Relaxed crystal structures

SrCu4As2 (R-3m), relaxed in LDA:
{"group": "R-3m", "cell": {"a": 4.075, "c": 23.058}, "sites": [["Sr", "3a", 0, 0, 0], ["Cu", "6c", 0, 0, 0.1444], ["Cu", "6c", 0, 0, 0.4415], ["As", "6c", 0, 0, 0.2482]]}

Li4SrAs2 (R-3m), relaxed in r2SCAN:
{"group": "R-3m", "cell": {"a": 4.401, "c": 24.041}, "sites": [["Sr", "3a", 0, 0, 0], ["Li", "6c", 0, 0, 0.1375], ["Li", "6c", 0, 0, 0.4295], ["As", "6c", 0, 0, 0.2465]]}

Li4CaAs2 (R-3m), relaxed in r2SCAN:
{"group": "R-3m", "cell": {"a": 4.339, "c": 23.083}, "sites": [["Ca", "3a", 0, 0, 0], ["Li", "6c", 0, 0, 0.1367], ["Li", "6c", 0, 0, 0.4231], ["As", "6c", 0, 0, 0.2506]]}

Sc3Ni2As2 (R-3m), relaxed in r2SCAN:
{"group": "R-3m", "cell": {"a": 3.905, "c": 28.754}, "sites": [["Sc", "3a", 0, 0, 0], ["Sc", "6c", 0, 0, 0.4408], ["Ni", "6c", 0, 0, 0.1686], ["As", "6c", 0, 0, 0.2788]]}

Li2LaPt2As2 (R-3m), relaxed in r2SCAN:
{"group": "R-3m", "cell": {"a": 4.282, "c": 24.125}, "sites": [["La", "3a", 0, 0, 0], ["Li", "6c", 0, 0, 0.1406], ["Pt", "6c", 0, 0, 0.426], ["As", "6c", 0, 0, 0.2497]]}

Li2YPt2As2 (R-3m), relaxed in r2SCAN:
{"group": "R-3m", "cell": {"a": 4.223, "c": 24.499}, "sites": [["Y", "3a", 0, 0, 0], ["Li", "6c", 0, 0, 0.1353], ["Pt", "6c", 0, 0, 0.4102], ["As", "6c", 0, 0, 0.2467]]}

Li2CePt2As2 (R-3m), relaxed in r2SCAN:
{"group": "R-3m", "cell": {"a": 4.273, "c": 23.802}, "sites": [["Ce", "3a", 0, 0, 0], ["Li", "6c", 0, 0, 0.1402], ["Pt", "6c", 0, 0, 0.4243], ["As", "6c", 0, 0, 0.251]]}

Li4YbAs2 (R-3m), relaxed in r2SCAN:
{"group": "R-3m", "cell": {"a": 4.307, "c": 22.892}, "sites": [["Yb", "3a", 0, 0, 0], ["Li", "6c", 0, 0, 0.1374], ["Li", "6c", 0, 0, 0.4234], ["As", "6c", 0, 0, 0.2525]]}

Li2LaPd2As2 (R-3m), relaxed in r2SCAN:
{"group": "R-3m", "cell": {"a": 4.307, "c": 23.727}, "sites": [["La", "3a", 0, 0, 0], ["Li", "6c", 0, 0, 0.1406], ["Pd", "6c", 0, 0, 0.4286], ["As", "6c", 0, 0, 0.2503]]}

Li2GdPt2As2 (R-3m), relaxed in r2SCAN:
{"group": "R-3m", "cell": {"a": 4.236, "c": 24.562}, "sites": [["Gd", "3a", 0, 0, 0], ["Li", "6c", 0, 0, 0.1358], ["Pt", "6c", 0, 0, 0.4113], ["As", "6c", 0, 0, 0.2465]]}
